Relaxed structures from a DFT study of a stack of amorphous ZrO2 between TiN(001) electrodes with 5.2 more O per nm²

They can include metastable forms and reference structures, such as a clean host or a free molecule. Learned potentials proposed many of the starting structures, and made any amorphous part.

A periodic cell (N65O116Ti65Zr52), relaxed in r2SCAN:
298
Lattice="10.79 0 0 0 10.79 0 -0.3467 -0.4592 28.3002" pbc="T T T"
Ti 5.042 5.853 0.028
Ti 2.501 7.525 0.046
Ti 6.694 8.278 0.031
N 10.4 0.419 0.096
N 7.934 2.074 0.113
N 1.294 2.944 0.138
N 2.934 5.458 0.117
N 7.108 6.233 0.144
N 0.455 7.153 0.1
N 8.77 8.724 0.135
N 6.26 10.38 0.111
N 3.771 1.266 0.218
N 5.455 3.748 0.151
N 9.615 4.559 0.153
N 4.589 7.893 0.243
Ti 4.19 9.936 0.165
N 2.135 9.53 0.258
N 10.011 2.498 2.147
N 8.353 0.015 2.158
Ti 10.429 0.408 2.165
N 1.695 0.849 2.185
Ti 3.744 1.285 2.234
N 5.858 1.675 2.165
Ti 7.958 2.096 2.196
Ti 1.271 2.898 2.208
N 3.356 3.349 2.151
Ti 5.461 3.753 2.224
N 7.526 4.16 2.179
Ti 9.6 4.582 2.189
N 0.87 5.01 2.155
Ti 2.921 5.402 2.228
N 5.025 5.821 2.182
Ti 7.132 6.227 2.235
N 9.182 6.658 2.165
Ti 0.432 7.107 2.196
N 2.519 7.487 2.183
N 6.696 8.314 2.183
Ti 8.802 8.746 2.186
N 0.041 9.157 2.226
N 4.195 9.977 2.234
Ti 6.3 10.398 2.236
Ti 4.608 7.879 2.259
Ti 2.067 9.585 2.261
Ti 8.35 0.017 4.317
N 10.422 0.434 4.305
N 3.777 1.264 4.343
Ti 5.863 1.675 4.302
N 7.934 2.09 4.301
Ti 10.006 2.502 4.305
N 1.288 2.926 4.324
Ti 3.36 3.344 4.324
N 5.442 3.753 4.318
Ti 7.526 4.159 4.329
N 9.592 4.582 4.31
Ti 0.869 5.006 4.323
N 2.944 5.414 4.326
Ti 5.024 5.831 4.313
N 7.106 6.24 4.333
Ti 9.182 6.66 4.303
N 0.454 7.078 4.328
Ti 2.519 7.49 4.338
Ti 6.698 8.32 4.291
N 8.76 8.73 4.316
Ti 4.201 9.976 4.306
N 6.275 10.391 4.326
Ti 1.697 0.846 4.369
N 4.613 7.902 4.353
Ti 0.037 9.151 4.372
N 2.118 9.566 4.367
N 8.34 0.02 6.441
Ti 10.422 0.449 6.43
Ti 7.937 2.088 6.396
N 10.007 2.507 6.442
Ti 1.282 2.927 6.423
Ti 5.429 3.749 6.405
Ti 9.598 4.585 6.439
Ti 2.942 5.431 6.423
Ti 7.124 6.247 6.435
Ti 0.405 7.058 6.45
Ti 8.72 8.716 6.434
Ti 6.235 10.382 6.436
N 1.711 0.849 6.493
Ti 3.796 1.244 6.457
N 5.858 1.683 6.452
N 3.359 3.341 6.479
N 7.515 4.159 6.459
N 0.874 5 6.477
N 5.028 5.824 6.458
N 9.165 6.659 6.457
N 2.53 7.493 6.49
Ti 4.656 7.919 6.463
N 6.689 8.313 6.466
N 0.046 9.148 6.483
Ti 2.174 9.569 6.461
N 4.202 9.973 6.462
N 10.39 0.454 8.45
N 9.595 4.553 8.447
N 3.814 1.272 8.502
N 7.942 2.083 8.482
N 5.423 3.758 8.478
N 2.955 5.43 8.507
N 7.111 6.182 8.508
N 0.405 7.065 8.538
N 4.622 7.873 8.453
N 8.757 8.772 8.46
N 6.26 10.429 8.455
N 1.272 2.92 8.593
Ti 7.545 4.104 8.644
Ti -0.024 9.142 8.629
N 2.17 9.579 8.637
Ti 8.326 0.064 8.67
Ti 1.712 0.845 8.669
Ti 3.388 3.357 8.713
Ti 0.844 5.035 8.742
Ti 5.019 5.795 8.745
Ti 2.567 7.481 8.695
Ti 5.81 1.732 8.778
Ti 9.999 2.501 8.83
Ti 9.066 6.685 9.029
Ti 6.727 8.301 9.05
Ti 4.417 9.917 9.107
O 5.637 8.995 10.438
O 8.129 0.093 10.488
O 1.517 0.848 10.502
O 7.62 3.896 10.5
O 7.798 7.642 10.451
O 2.676 7.673 10.543
O 0.011 9.276 10.466
O 5.894 1.928 10.597
O 3.29 3.264 10.576
O 0.948 4.879 10.574
O 5.146 5.871 10.563
O 10.018 2.528 10.658
O 9.312 5.888 10.663
O 3.867 10.507 10.849
Zr 2.013 9.623 11.14
Zr 1.341 2.879 11.302
Zr 7.276 5.675 11.544
Zr 7.885 1.991 11.642
Zr 9.138 9.472 11.872
Zr 3.888 6.694 12.11
Zr 4.618 2.77 12.248
Zr 10.596 5.735 12.248
Zr 5.423 9.911 12.328
O 9.241 0.58 12.546
O 10.121 7.726 12.454
O 7.297 9.063 12.524
O 6.2 4.062 12.607
O 2.572 1.967 12.698
O 3.748 8.661 12.716
O 6.006 6.714 12.838
O 6.157 1.017 12.859
O 3.672 4.698 12.912
O 1.783 6.701 12.863
O 1.066 9.95 12.864
O 0.857 4.061 12.981
O 8.687 5.273 13.044
O 8.344 2.612 13.543
O 4.011 0.016 13.937
O 9.241 9.315 14.144
Zr 2.04 0.641 14.184
Zr 0.392 8.272 14.156
O 4.696 2.795 14.276
Zr 2.085 5.245 14.341
O 3.942 6.633 14.274
Zr 5.351 5.006 14.425
Zr 7.384 8.032 14.427
O 5.796 9.189 14.422
O 0.092 6.145 14.473
Zr 9.105 0.877 14.56
O 0.258 1.473 14.635
Zr 8.369 4.219 14.934
O 7.086 6.068 15.008
Zr 3.834 8.721 14.951
Zr 5.401 1.061 15.118
O 1.949 9.446 15.136
O 7.333 0.769 15.721
O 6.624 3.776 15.793
O 2.419 1.507 15.98
O 9.253 2.61 15.999
O 1.038 4.203 16.01
O 2.12 6.677 15.952
O -0.177 8.116 16.064
O 4.282 4.919 16.254
O 9.736 0.038 16.452
O 9.146 5.403 16.478
O 7.353 8.217 16.539
O 4.52 10.295 16.457
Zr 0.532 2.333 16.62
O 4.592 7.732 16.582
Zr 0.238 6.145 16.699
O 4.826 1.995 16.818
Zr 3.395 6.351 17.546
Zr 8.384 1.047 17.627
Zr 5.47 3.698 17.643
Zr 0.044 9.446 17.605
O 1.096 0.437 17.802
Zr 8.043 6.592 17.758
Zr 5.672 9.044 17.786
Zr 3.28 0.985 17.895
O 9.959 7.428 18.243
O 9.956 2.24 18.431
O 1.424 5.924 18.41
O 6.931 -0.14 18.466
O 1.887 2.65 18.491
O 7.213 2.659 18.454
O 1.788 8.743 18.498
O 6.581 5.413 18.565
O 4.016 4.808 18.734
O 4.445 10.287 19.015
O 9.633 10.354 19.035
O 4.424 7.62 19.052
O 7.135 7.97 19.117
O 4.44 2.245 19.191
O 9.222 5.28 19.195
Zr 0.41 1.214 19.706
O 2.356 0.412 19.941
Zr 2.911 3.671 20.011
Zr 8.171 3.737 19.974
Zr 0.055 6.525 19.973
Zr 3.029 9.059 20.027
Zr 5.932 0.911 20.167
Zr 5.888 6.69 20.434
Zr 8.204 9.372 20.506
O 8.003 0.705 20.759
O 10.003 8.219 20.758
O 6.441 2.749 20.98
O 1.647 7.652 21.016
O 6.211 9.759 20.993
O 1.29 2.578 21.1
O 1.733 5.102 21.091
O 9.514 2.885 21.231
O 7.223 5.109 21.238
O 4.547 5.326 21.363
O 0.209 0.243 21.596
O 10.022 5.588 21.646
O 7.283 7.586 21.616
O 4.365 7.837 21.604
O 3.686 2.947 21.694
O 4.664 0.655 21.822
Zr 2.638 1.109 21.995
O 2.725 9.786 21.99
Zr 2.874 6.352 22.343
Zr 0.494 8.948 22.334
Zr 5.569 3.792 22.436
Zr 0.292 4.042 22.408
Zr 9.044 1.143 22.501
O 8.9 9.748 22.456
Zr 5.011 9.568 22.666
Zr 8.261 6.215 22.762
O 7.728 2.395 23.497
O 9.99 7.643 23.559
O 1.923 7.76 23.58
O 10.4 2.505 23.684
O 6.698 5.111 23.739
O 2.123 1.814 23.843
O 1.471 5.144 23.791
O 9.531 4.949 24.049
O 3.978 5.695 23.99
O 6.615 9.937 23.975
O 1.046 10.096 24.027
O 4.879 2.871 24.066
O 7.525 7.405 24.306
O 3.951 -0.212 24.373
O 9.426 0.295 24.427
O 4.652 8.229 24.399
Zr 8.603 9.187 24.489
Zr 8.627 3.326 24.942
Zr 5.704 6.531 24.93
Zr 0.462 1.06 24.973
Zr 2.452 9.029 25.067
Zr 3.796 1.751 25.168
Zr -0.247 6.431 25.28
Zr 2.723 5.165 25.582
Zr 5.647 9.806 25.788
O 9.962 8.275 26.025
O 1.99 7.096 26.212
O 2.012 1.14 26.329
O 9.82 2.179 26.301
O 0.695 4.775 26.324
O 7.755 10.081 26.332
O 5.326 1.009 26.414
O 3.166 3.352 26.364
O 7.23 3.64 26.354
O 4.619 5.611 26.446
O 8.965 5.905 26.409
O 6.177 7.882 26.494
O 0.842 9.939 26.526
O 3.759 9.408 26.619
Ti -0.24 8.807 27.769
Ti 1.439 0.329 27.969
Ti 7.159 3.689 28.12
Ti 7.976 10.317 28.13
Ti 9.684 2.066 28.167
Ti 0.529 4.541 28.167
Ti 8.83 6.205 28.178
Ti 5.497 1.242 28.291
Ti 2.981 2.895 28.267
